Relaxed structures from a DFT study of the gas-phase reaction WF6 + B(OH)(OSiH3)2 → W(OB(OSiH3)2)F5 + HF; second reactant: a molecular model of boron's hydroxyl, surface modeled: silica

They can include metastable forms and fragments. Learned potentials proposed many of the starting structures.

A free molecule (1 B, 5 F, 6 H, 3 O, 2 Si and 1 W atoms, singlet), relaxed in ωB97X-D3(BJ):
18
pbc="F F F"
W 1.003 -2.158 1.097
F 1.788 -3.759 1.587
F 2.64 -1.615 0.435
F 1.458 -1.501 2.759
F -0.598 -2.778 1.771
F 0.608 -2.944 -0.533
O 0.238 -0.583 0.588
B -0.293 0.637 0.149
O -0.446 0.848 -1.179
Si -0.103 -0.12 -2.496
H 1.289 -0.615 -2.388
H -1.058 -1.252 -2.525
H -0.266 0.736 -3.691
O -0.628 1.545 1.085
Si -1.272 3.068 0.87
H -1.448 3.639 2.222
H -0.335 3.894 0.072
H -2.577 2.959 0.176
